Relaxed structures from a DFT study of O at the asymmetric 35.4° grain boundary (1 -4 1)/(-11 -4 5) (Σ27) in L12 Al3Sc

They can include metastable forms and reference structures, such as a clean host or a free molecule. Learned potentials proposed many of the starting structures, and made any amorphous part.

A form of the boundary (Al291O8Sc97), relaxed in r2SCAN:
396
Lattice="13.5538 0 0.0075 -6.1608 15.6828 -0.0023 1.1927 -3.9897 32.2202" pbc="T T T"
Al -3.08 7.841 0
Sc -1.813 10.462 -0.002
Al -0.583 13.073 0.01
Al -0.621 1.888 0.485
Al 0.607 4.496 0.498
Al 1.844 7.101 0.506
Al 3.092 9.728 0.472
Al 4.331 12.355 0.466
Al 5.552 14.963 0.477
Sc 5.535 3.775 0.946
Al 6.769 6.392 0.935
Al -4.306 11.619 0.949
Al 4.31 1.154 0.961
Sc 8.01 9.001 0.952
Sc -3.068 14.229 0.98
Al 9.244 0.448 1.445
Al 10.458 3.044 1.436
Al -1.847 5.667 1.444
Al -0.615 8.266 1.476
Al 0.626 10.886 1.468
Al 1.854 13.517 1.452
Sc 1.838 2.311 1.937
Sc 4.311 7.554 1.922
Al 5.558 10.165 1.916
Sc 6.788 12.792 1.931
Al -5.538 15.399 1.942
Al 3.074 4.922 1.971
Al 6.776 1.612 2.432
Al 7.977 4.195 2.418
Al 9.24 6.828 2.374
Al -3.058 9.459 2.399
Al -1.816 12.044 2.427
Al -0.604 14.694 2.436
Sc 11.701 0.883 2.9
Al -0.628 3.489 2.903
Sc 0.595 6.092 2.934
Al 1.866 8.697 2.903
Sc 3.108 11.333 2.861
Al 4.329 13.952 2.902
Al 5.581 5.389 3.34
Al 8.007 10.619 3.345
Al 3.078 0.146 3.406
Al 4.326 2.684 3.355
Al 6.763 7.981 3.355
Al -4.297 13.222 3.378
Sc 10.445 4.657 3.8
Al 9.218 2.044 3.889
Al -1.873 7.27 3.88
Sc -0.59 9.829 3.911
Al 0.643 12.507 3.9
Sc 1.873 15.127 3.854
Al 5.518 11.764 4.336
Al 0.603 1.315 4.393
Al 1.762 3.887 4.359
Al 3.078 6.569 4.37
Al 4.339 9.122 4.362
Al 6.778 14.408 4.352
Sc 9.238 8.442 4.717
Al 7.96 5.827 4.76
Al -3.034 11.027 4.827
Sc -1.839 13.655 4.821
Al 5.579 0.581 4.856
Sc 6.728 3.232 4.971
Al 1.929 10.369 5.167
Al 11.699 2.549 5.293
Al 3.113 12.977 5.285
Al 10.499 -0.094 5.357
Al 4.209 4.375 5.379
Al 0.79 7.675 5.392
Al -0.701 5.274 5.519
Al 6.762 9.569 5.692
Sc 7.992 12.233 5.708
Al -4.276 14.824 5.826
Sc 3.098 1.745 5.855
Sc 5.586 6.932 5.873
Al 9.242 3.605 6.245
Al 10.211 6.127 6.243
Al -0.598 11.448 6.238
Al 7.986 1.011 6.331
Al 0.638 14.136 6.354
Al 5.498 13.301 6.611
O -1.658 6.428 6.821
Al 3.174 7.993 6.808
Sc 4.229 10.676 6.837
Sc 13.027 0.274 6.9
Al 0.187 3.136 6.883
Sc 2.092 5.258 6.868
Sc -1.706 8.532 6.937
Al 9.287 10.176 7.024
Al 4.425 -0.605 7.247
Al 8.262 7.661 7.22
Al -3.154 12.745 7.428
Al 7.302 5.222 7.518
Al 1.14 9.636 7.459
Al 10.515 1.706 7.566
Al 1.851 12.159 7.609
Al 4.862 3.961 7.809
Sc 3.241 14.689 7.886
Al 6.773 10.702 8.099
Al 2.275 2.597 8.334
Al 7.801 13.294 8.417
Sc -1.175 5.719 8.642
Al 1.194 7.294 8.568
O 13.591 -0.616 8.708
Sc 7.476 2.724 8.722
Al -0.567 12.274 8.73
Al 9.972 4.18 8.779
Al 4.827 1.365 8.92
Al 6.12 7.682 8.895
Al -2.561 10.543 9.002
Sc 2.132 -0.16 9.069
Al 3.764 6.26 9.121
Al 8.627 9.181 9.339
O 10.821 -1.148 9.505
Al -1.184 2.972 9.543
Sc 5.024 12.518 9.528
Al 1.251 4.692 9.599
O 8.297 -1.188 9.718
Al 2.61 10.782 9.687
Al 7.161 0.195 9.917
Al 9.828 1.722 10.034
Al -2.466 7.978 10.023
Sc -0.053 9.478 9.953
Sc 8.641 6.441 10.084
Al -1.384 14.431 10.054
Al 6.18 4.99 10.171
Sc 12.388 0.099 10.29
Al -3.692 12.805 10.252
Al 5.008 9.772 10.419
Sc 3.712 3.55 10.503
Al 7.467 11.416 10.56
Al 1.184 1.986 10.728
Al 2.494 8.301 10.778
Al 9.706 -1.025 10.951
Al -0.025 6.84 11.049
Sc 1.131 13.096 10.958
Al 11.064 5.303 11.15
Al 8.609 3.825 11.253
Al -1.292 11.634 11.348
Al 6.157 2.363 11.401
Al 3.666 0.831 11.544
Sc -3.711 10.169 11.611
Sc 4.962 7.157 11.662
Al 7.398 8.629 11.656
Al 1.225 -0.672 11.811
Al 2.471 5.696 11.927
Al 3.673 12.011 12.035
Al 6.187 13.461 12.028
Sc -0.015 4.201 12.101
Al 11.134 2.611 12.198
Al 1.228 10.48 12.27
Al 6.131 -0.345 12.483
Sc 8.588 1.186 12.453
Al -1.254 8.982 12.465
Al 9.844 7.469 12.592
Al 7.385 5.984 12.687
Sc -2.483 13.838 12.729
Al 4.931 4.522 12.87
Al 2.445 2.988 13.039
Al -4.935 12.344 12.96
Sc 6.144 10.809 13.052
Al -0.04 1.471 13.172
Al 3.688 9.325 13.163
Al 11.107 -0.034 13.266
Sc 1.223 7.834 13.411
Al 8.577 -1.524 13.465
Al -1.251 6.329 13.576
Sc 9.848 4.814 13.693
Al -0.017 12.684 13.687
Al 7.378 3.344 13.842
Al -2.477 11.19 13.926
Sc 4.922 1.838 13.985
Al 8.598 9.663 14.071
Al 2.449 0.347 14.154
Al 6.132 8.161 14.161
Al 3.697 6.686 14.33
Sc 13.557 -1.177 14.375
Al 1.238 5.176 14.51
Al 4.915 13 14.486
Al -1.232 3.668 14.649
Sc 2.456 11.514 14.652
Al 9.855 2.162 14.795
Al -0.003 10.02 14.854
Al 7.368 0.653 14.975
Sc -2.476 8.519 15.021
Al 4.925 -0.829 15.143
Al 8.609 7.003 15.136
Sc 6.15 5.511 15.294
Al -3.696 13.359 15.33
Al 3.697 4.017 15.461
Al 7.376 11.833 15.488
Sc 1.237 2.523 15.62
Al 4.903 10.332 15.622
Al 12.316 1.002 15.744
Al 2.463 8.848 15.796
Sc 9.842 -0.503 15.898
Al -0.01 7.348 15.967
Al 7.382 -1.994 16.11
Al -2.475 5.848 16.11
Al 8.613 4.347 16.253
Sc -1.239 12.198 16.322
Al 6.141 2.847 16.424
Al -3.713 10.693 16.476
Al 3.701 1.363 16.598
Sc 7.366 9.172 16.599
Al 1.228 -0.138 16.731
Al 4.906 7.678 16.759
Al 12.299 -1.664 16.89
Sc 2.454 6.184 16.926
Al -0.005 4.692 17.083
Al 3.679 12.525 17.077
Sc 11.08 3.176 17.198
Al 1.235 11.042 17.245
Al 8.606 1.675 17.366
Al -1.252 9.533 17.424
Sc 6.147 0.181 17.568
Al 9.835 8.027 17.571
Al 3.689 -1.305 17.734
Al 7.365 6.519 17.71
Sc -4.953 12.873 17.844
Al 4.906 5.009 17.89
Al 0.005 2.033 18.149
Al 2.471 3.534 18.059
Al 6.154 11.348 18.065
Sc 3.681 9.857 18.234
Al 11.08 0.505 18.294
Al 1.225 8.351 18.378
Al 8.621 -0.989 18.532
Sc -1.244 6.881 18.527
Al 9.854 5.366 18.644
Sc 7.381 3.862 18.809
Al 0.026 13.22 18.755
Al 8.644 10.225 19.048
Al -2.504 11.729 18.954
Al 4.915 2.37 19.056
Sc 2.46 0.886 19.167
Al 6.158 8.708 19.18
Al 13.538 -0.649 19.26
Al 3.672 7.174 19.35
Sc 11.086 -2.143 19.49
Al 1.218 5.711 19.533
Al -1.241 4.227 19.628
Al 2.472 12.04 19.737
Al 9.858 2.714 19.755
Sc 0.016 10.51 19.767
Al 7.375 1.215 19.95
Al -2.53 9.084 20.022
Sc 8.619 7.494 20.118
Al 2.416 -1.766 20.192
Al 4.93 -0.316 20.184
Al 6.133 6 20.293
Al 7.378 12.368 20.408
Sc 12.314 1.526 20.609
Al 1.206 3.066 20.564
Sc 3.642 4.539 20.558
Al 4.937 10.865 20.676
Al 2.446 9.333 20.819
Al 9.895 0.061 20.872
Al -0.006 7.87 20.967
Al -2.46 6.392 21.07
Al 8.629 4.856 21.171
Sc 7.472 -1.401 21.262
Al -1.103 12.72 21.269
Al 6.109 3.394 21.442
Al 7.42 9.709 21.492
Al 1.136 0.28 21.66
Sc 4.892 8.146 21.717
Al 3.595 1.923 21.801
Sc -3.785 11.597 21.93
Al 12.296 -1.109 21.968
Al 2.423 6.705 22.049
Sc -0.038 5.254 22.136
Al 9.987 -2.736 22.166
Al 11.069 3.717 22.197
Al -1.225 9.974 22.186
Sc 8.657 2.217 22.267
Al 1.443 11.5 22.303
Al 5.993 0.913 22.533
O 0.307 12.883 22.501
Al 7.352 7.003 22.621
Sc 3.579 -0.823 22.691
Al 9.788 8.723 22.677
O -2.217 12.843 22.715
Al -0.023 2.514 22.881
Al 4.84 5.435 23.099
Al 11.164 1.152 23.218
Sc 6.472 11.856 23.151
Al 2.484 4.013 23.325
Al 3.776 10.33 23.3
Al -1.369 7.516 23.441
Al 9.17 -0.579 23.49
Sc 1.127 8.972 23.498
O -4.987 12.311 23.511
Sc 9.779 5.976 23.578
Al 7.41 4.401 23.652
Al 0.802 -1.599 23.803
Al 6.329 9.099 23.886
Al 1.83 0.994 24.121
Sc 5.363 -2.994 24.334
Al 3.742 7.734 24.411
Al 6.753 -0.464 24.611
Al 1.302 6.473 24.701
Al -1.912 9.99 24.654
Al 11.758 -1.05 24.792
Al 7.463 2.06 24.76
Al 0.342 4.034 24.999
Al 4.178 12.3 24.973
Al -0.684 1.52 25.196
Sc 10.31 3.163 25.283
Al 8.417 8.559 25.337
Sc -4.424 11.421 25.32
Sc 4.374 1.019 25.383
Al 5.43 3.702 25.411
O 10.262 5.268 25.399
Sc 6.511 6.437 25.352
Al 3.105 -1.605 25.609
Al 7.965 -2.441 25.866
Al 0.617 10.684 25.889
Al 9.201 0.248 25.981
Al -1.607 5.569 25.977
Al -0.638 8.09 25.974
Sc 3.017 4.764 26.347
Al 12.879 -3.128 26.394
Sc 5.505 9.951 26.365
Sc 0.611 -0.538 26.511
Al 1.841 2.127 26.528
Al 9.305 6.422 26.701
Al 7.813 4.02 26.828
Al 4.394 7.32 26.841
Al 5.49 -1.281 26.935
Al -3.095 9.146 26.926
Al -1.896 11.789 26.862
Al 6.675 1.326 27.053
Sc 1.876 8.463 27.249
Sc 10.443 -1.96 27.399
Al 11.637 0.668 27.393
Al 3.025 11.114 27.364
Sc -0.634 3.253 27.503
Al 0.643 5.868 27.46
Al 5.525 5.126 27.849
Al 8 10.38 27.827
Al 1.826 -2.713 27.868
Al 3.086 -0.069 27.884
Al 4.265 2.573 27.858
Al 6.842 7.809 27.861
Al 7.961 -0.811 28.32
Sc 9.193 1.866 28.309
Al 10.477 4.426 28.34
Al -0.614 9.652 28.331
Sc 6.731 -3.432 28.365
Sc -1.842 7.039 28.419
Al 12.9 -1.527 28.842
Al 5.525 11.549 28.814
Al 0.596 1.077 28.875
Al 1.841 3.715 28.865
Al 3.022 6.306 28.879
Al 4.277 9.012 28.865
Al 4.274 -2.256 29.318
Al 6.738 2.999 29.317
Sc 8.009 5.604 29.286
Al 9.231 8.206 29.316
Sc -3.098 10.812 29.32
Sc 5.496 0.363 29.359
Al 9.207 -2.999 29.784
Al 10.419 -0.349 29.793
Al 11.661 2.237 29.821
Al -0.636 4.867 29.846
Al 0.627 7.501 29.802
Al 1.828 10.083 29.788
Al 5.53 6.773 30.249
Al 14.142 -3.703 30.278
Sc 1.816 -1.097 30.289
Al 3.046 1.531 30.304
Sc 4.293 4.141 30.298
Sc 6.766 9.384 30.283
Al 9.218 3.429 30.744
Al 6.749 -1.822 30.768
Al 7.978 0.809 30.751
Al 10.451 6.028 30.776
Al -1.855 8.651 30.783
Al -0.64 11.248 30.774
Sc 11.671 -2.534 31.24
Al 12.91 0.076 31.271
Sc 0.594 2.694 31.267
Al 1.834 5.304 31.284
Sc 3.068 7.92 31.274
Al 4.293 10.541 31.259
Al 3.051 -3.268 31.743
Al 5.511 1.967 31.748
Al 6.76 4.594 31.714
Al 7.996 7.2 31.722
Al 9.224 9.808 31.735
Al 4.273 -0.659 31.754
Sc 7.97 -3.99 32.22
Al 9.186 -1.378 32.21
Sc 10.417 1.233 32.222

A form of the boundary (Al291O8Sc97), relaxed in r2SCAN:
396
Lattice="13.5538 0 0.0025 -6.1608 15.6828 -0.0092 1.1838 -4.0199 32.3005" pbc="T T T"
Sc 6.777 0 0
Al 7.991 2.612 -0.002
Sc 9.225 5.22 0.008
Al -3.08 7.841 0
Al -0.592 13.054 0
Al -0.623 1.888 0.477
Al 0.608 4.492 0.49
Al 1.844 7.103 0.501
Al 3.094 9.731 0.481
Al 4.327 12.348 0.481
Al 5.546 14.957 0.48
Sc 5.53 3.779 0.946
Al 6.765 6.392 0.945
Al 4.314 1.16 0.958
Sc 8.008 9.006 0.951
Al -4.307 11.624 0.95
Sc -3.059 14.235 0.972
Al 9.235 0.448 1.445
Al 10.464 3.045 1.443
Al -1.851 5.663 1.448
Al -0.614 8.273 1.466
Al 0.632 10.887 1.464
Al 1.861 13.515 1.457
Sc 1.837 2.303 1.913
Sc 4.305 7.549 1.925
Al 5.551 10.163 1.93
Sc 6.784 12.789 1.944
Al -5.53 15.387 1.935
Al 3.072 4.92 1.955
Al 6.774 1.624 2.431
Al 7.97 4.206 2.43
Al 9.227 6.839 2.375
Al -3.066 9.48 2.395
Al -1.813 12.057 2.42
Al -0.599 14.704 2.429
Sc 11.709 0.861 2.87
Al -0.621 3.482 2.934
Sc 0.591 6.084 2.917
Al 1.856 8.694 2.898
Sc 3.102 11.329 2.9
Al 4.318 13.95 2.92
Al 8.006 10.615 3.346
Al 3.093 0.152 3.404
Al 4.321 2.707 3.37
Al 5.562 5.387 3.357
Al 6.75 7.987 3.362
Al -4.278 13.221 3.375
Sc 10.428 4.678 3.815
Al -1.899 7.318 3.82
Sc 1.862 15.132 3.838
Al 9.212 2.046 3.878
Sc -0.592 9.875 3.89
Al 0.662 12.52 3.904
Al 1.815 3.866 4.297
Al 5.513 11.734 4.346
Al 6.766 14.382 4.349
Al 0.612 1.298 4.371
Al 3.053 6.546 4.375
Al 4.322 9.102 4.367
Sc 9.22 8.465 4.721
Al 7.947 5.854 4.772
Sc -1.792 13.668 4.81
Al 5.594 0.609 4.874
Al -3.007 11.042 4.86
Sc 6.745 3.26 4.998
Al 11.662 2.464 5.197
Al 1.903 10.313 5.193
Al 10.461 -0.093 5.328
Al 0.773 7.716 5.319
Al 4.199 4.383 5.43
Al -0.856 5.406 5.43
Al 3.113 13 5.374
Al 6.756 9.566 5.726
Sc 7.998 12.22 5.708
Al -4.233 14.795 5.786
Sc 3.09 1.758 5.877
Sc 5.559 6.929 5.887
Al -0.521 11.523 6.234
Al 8.031 1.051 6.292
Al 9.305 3.613 6.285
Al 10.169 6.178 6.286
Al 0.706 14.167 6.372
Al 5.503 13.23 6.742
Sc 13.008 0.13 6.828
Al 0.306 2.836 6.803
O -0.137 4.581 6.847
Al 3.115 7.976 6.795
Sc 4.206 10.612 6.844
Sc 1.975 5.215 6.92
O -1.718 6.546 6.855
Sc -1.555 8.593 6.97
Al 9.306 10.152 7.043
Al 4.465 -0.572 7.232
Al 8.198 7.656 7.23
Al -3.004 12.704 7.421
Al 7.293 5.187 7.535
Al 10.767 1.81 7.633
Al 1.252 9.806 7.613
Al 4.864 3.908 7.854
Al 2.056 12.402 7.884
Sc 9.497 -0.737 8.052
Al 6.74 10.819 8.09
O 5.304 14.197 8.31
Al 2.31 2.596 8.418
Al 7.989 13.223 8.369
Sc -1.072 5.607 8.548
O 0.309 -0.667 8.575
Al 1.204 7.326 8.597
Sc 7.513 2.653 8.741
Al -0.424 12.039 8.796
Al 10.011 4.109 8.85
Al 6.078 7.655 8.912
Al 4.88 1.336 8.989
Sc 2.258 -0.18 9.13
Al 3.759 6.204 9.149
Al -2.565 10.483 9.05
Al 8.581 9.181 9.351
Sc 4.85 12.554 9.555
Al -1.164 2.893 9.713
Al 1.3 4.659 9.722
Al 2.565 10.721 9.798
Sc 12.362 -0.138 9.882
Al 7.276 0.082 9.928
Al 9.859 1.495 10.039
Al -2.485 7.922 10.042
Sc -0.066 9.386 10.033
Al -1.278 14.326 10.033
Sc 8.634 6.393 10.092
Al 6.185 4.934 10.199
Al -3.654 12.767 10.273
Al 5.011 9.767 10.443
Sc 3.726 3.497 10.588
Al 7.425 11.45 10.557
Al 1.159 1.914 10.788
Al 2.485 8.238 10.83
Sc 1.214 13.089 10.985
Al 9.787 -1.03 11.085
Al 11.088 5.252 11.145
Al -0.036 6.772 11.075
Al 8.627 3.74 11.269
Al 6.172 2.273 11.398
Al -1.264 11.611 11.368
Al 3.683 0.779 11.582
Sc -3.728 10.151 11.629
Sc 4.957 7.116 11.694
Al 7.38 8.61 11.669
Al 1.168 -0.686 11.816
Al 2.476 5.647 11.999
Al 6.111 13.517 11.975
Al 3.66 11.959 12.112
Al 11.117 2.554 12.233
Sc -0.014 4.162 12.191
Al 1.214 10.456 12.316
Al 6.132 -0.393 12.515
Sc 8.555 1.142 12.522
Al -1.275 8.94 12.504
Al 9.832 7.434 12.607
Al 7.385 5.948 12.702
Sc -2.491 13.81 12.741
Al 4.935 4.484 12.917
Al -4.958 12.342 12.963
Al 2.444 2.947 13.107
Sc 6.133 10.817 13.068
Al -0.051 1.451 13.246
Al 3.684 9.303 13.203
Al 11.084 -0.022 13.364
Sc 1.21 7.794 13.448
Al 8.588 -1.545 13.54
Al -1.263 6.294 13.613
Sc 9.838 4.778 13.714
Al -0.01 12.663 13.699
Al 7.371 3.309 13.879
Al -2.486 11.166 13.938
Sc 4.916 1.803 14.02
Al 8.583 9.643 14.083
Al 2.434 0.315 14.192
Al 6.123 8.14 14.184
Sc 13.535 -1.202 14.409
Al 3.691 6.661 14.376
Al 4.894 12.999 14.518
Al 1.229 5.145 14.574
Al -1.242 3.647 14.711
Sc 2.445 11.49 14.7
Al 9.837 2.135 14.853
Al -0.016 9.99 14.878
Al 7.358 0.625 15.022
Sc -2.491 8.49 15.044
Al 4.912 -0.853 15.166
Al 8.599 6.977 15.155
Sc 6.145 5.485 15.321
Al -3.707 13.337 15.353
Al 3.689 3.985 15.512
Al 7.358 11.82 15.508
Sc 1.231 2.494 15.69
Al 4.893 10.32 15.658
Al 12.309 0.971 15.818
Al 2.457 8.823 15.833
Sc 9.827 -0.527 15.982
Al -0.022 7.322 16.011
Al -2.486 5.823 16.149
Al 1.211 13.664 16.14
Al 8.604 4.324 16.287
Sc -1.244 12.173 16.316
Al 6.126 2.824 16.465
Al -3.727 10.675 16.48
Al 3.69 1.326 16.64
Sc 7.352 9.152 16.608
Al 1.224 -0.174 16.79
Al 4.894 7.661 16.786
Al 12.289 -1.691 16.945
Sc 2.437 6.161 16.977
Al -0.017 4.67 17.144
Al 3.671 12.499 17.133
Sc 11.074 3.156 17.255
Al 1.224 11.021 17.277
Al 8.599 1.657 17.42
Al -1.254 9.511 17.445
Sc 6.138 0.157 17.599
Al 9.824 7.999 17.587
Al 7.354 6.501 17.724
Al 3.689 -1.353 17.78
Al 4.892 4.985 17.922
Sc -4.953 12.848 17.889
Al 2.459 3.506 18.114
Al 6.149 11.331 18.106
Al -0.001 2.004 18.215
Sc 3.667 9.843 18.278
Al 11.069 0.48 18.361
Al 1.211 8.337 18.42
Al 8.593 -1.017 18.599
Sc -1.255 6.868 18.584
Al 9.846 5.353 18.686
Sc 7.372 3.853 18.85
Al -0.005 13.191 18.758
Al -2.502 11.668 18.934
Al 4.898 2.343 19.095
Al 8.633 10.195 19.052
Sc 2.45 0.829 19.231
Al 6.139 8.699 19.191
Al 13.541 -0.695 19.335
Al 3.648 7.163 19.381
Sc 11.073 -2.164 19.558
Al 1.198 5.698 19.596
Al -1.25 4.212 19.692
Al 9.857 2.706 19.794
Sc 0.028 10.504 19.776
Al 2.451 12.039 19.783
Al 7.368 1.19 19.982
Sc 8.597 7.484 20.107
Al -2.535 9.092 20.065
Al 4.923 -0.313 20.187
Al 2.471 -1.871 20.324
Al 6.106 5.999 20.299
Al 7.415 12.332 20.482
Al 1.203 3.036 20.629
Sc 3.626 4.531 20.604
Sc 12.31 1.495 20.669
Al 4.9 10.868 20.716
Al 9.847 0.036 20.931
Al 2.411 9.373 20.9
Al -0.044 7.907 21.029
Al 8.619 4.874 21.223
Al -2.506 6.394 21.153
Al -1.205 12.676 21.213
Sc 7.368 -1.442 21.313
Al 6.097 3.408 21.468
Al 7.424 9.732 21.51
Al 1.157 0.196 21.741
Sc 4.857 8.149 21.711
Al 3.572 1.879 21.855
Al 12.237 -1.121 22.025
Al 2.398 6.712 22.099
Sc -0.051 5.253 22.206
Al 9.861 -2.68 22.265
Sc 8.648 2.26 22.265
Al 11.067 3.725 22.256
Al -1.277 10.151 22.259
Al 1.306 11.564 22.37
Sc -3.78 11.784 22.417
Al 6.017 0.926 22.5
Al 7.282 6.987 22.576
Al 9.746 8.754 22.586
Sc 3.732 -0.908 22.743
Al 0.002 2.465 22.947
Al 4.824 5.442 23.149
Al 11.147 1.163 23.248
Sc 6.324 11.826 23.168
Al 3.703 10.31 23.309
Al 2.505 3.991 23.386
Al -1.428 7.537 23.448
Al 9.007 -0.393 23.502
Sc 1.07 8.993 23.557
Al 7.379 4.32 23.701
O 8.273 12.314 23.723
Sc 9.655 6.039 23.75
Al 0.594 -1.576 23.929
Al 6.272 9.05 23.88
O 3.279 -2.55 23.988
Al 1.842 0.827 24.208
Sc -0.914 12.383 24.246
Al 6.527 -0.756 24.414
Al 3.718 7.738 24.444
Al 7.331 1.84 24.685
Al -2.184 9.837 24.665
Al 1.289 6.46 24.763
Al 11.587 -1.057 24.877
Al 0.385 3.99 25.068
Al 4.118 12.218 25.066
Al -0.723 1.494 25.255
Sc 10.137 3.053 25.328
O 10.301 5.1 25.443
Sc 6.607 6.431 25.378
Sc 4.377 1.034 25.454
Al 5.468 3.67 25.503
O 8.719 7.066 25.452
Al 8.276 8.811 25.496
Sc -4.426 11.516 25.47
Al 3.079 -1.583 25.557
Al 7.876 -2.521 25.926
Al -1.587 5.468 26.013
Al -0.722 8.033 26.014
Al 0.552 10.595 26.006
Al 9.104 0.123 26.064
Sc 3.023 4.717 26.411
Sc 5.493 9.889 26.421
Al 12.816 -3.149 26.512
Sc 0.585 -0.574 26.591
Al 1.826 2.08 26.572
Al 5.469 -1.354 26.924
Al 9.439 6.24 26.868
Al 4.384 7.263 26.868
Al 7.81 3.93 26.979
Al -1.879 11.739 26.97
Al 6.68 1.333 27.105
Al -3.079 9.182 27.101
Sc 1.837 8.386 27.3
Al 11.59 0.605 27.438
Al 2.988 11.037 27.424
Sc 10.374 -2.022 27.489
Al 0.635 5.793 27.527
Sc -0.638 3.181 27.577
Al 1.817 -2.736 27.949
Al 4.26 2.545 27.931
Al 5.529 5.1 27.923
Al 7.971 10.348 27.928
Al 3.069 -0.088 27.952
Al 6.767 7.78 28.001
Al 7.921 -0.874 28.394
Sc 9.174 1.771 28.408
Al -0.629 9.6 28.42
Sc 6.721 -3.485 28.46
Al 10.481 4.328 28.478
Sc -1.845 6.968 28.484
Al 12.861 -1.575 28.923
Al 1.832 3.659 28.936
Al 3.021 6.26 28.941
Al 4.262 8.939 28.929
Al 5.49 11.494 28.894
Al 0.576 1.031 28.952
Al 4.264 -2.304 29.378
Sc 5.481 0.317 29.399
Al 6.726 2.952 29.4
Sc 7.991 5.563 29.381
Al 9.204 8.164 29.364
Sc -3.126 10.785 29.428
Al 9.181 -3.058 29.87
Al 10.396 -0.411 29.878
Al 11.649 2.166 29.903
Al -0.644 4.808 29.923
Al 0.613 7.441 29.868
Al 1.809 10.022 29.867
Al 5.511 6.726 30.343
Al 14.113 -3.741 30.363
Sc 1.799 -1.143 30.354
Al 3.032 1.483 30.368
Sc 4.278 4.097 30.373
Sc 6.745 9.343 30.385
Al 6.722 -1.868 30.841
Al 7.95 0.759 30.834
Al 9.197 3.373 30.832
Al 10.434 5.983 30.85
Al -1.881 8.601 30.855
Al -0.652 11.199 30.853
Sc 11.642 -2.589 31.326
Al 12.89 0.023 31.348
Sc 0.575 2.641 31.347
Al 4.269 10.486 31.341
Al 1.818 5.254 31.353
Sc 3.053 7.868 31.352
Al 3.037 -3.311 31.818
Al 4.256 -0.701 31.817
Al 5.488 1.916 31.817
Al 6.739 4.544 31.797
Al 7.975 7.154 31.808
Al 9.205 9.759 31.821
Sc -0.643 6.426 32.291
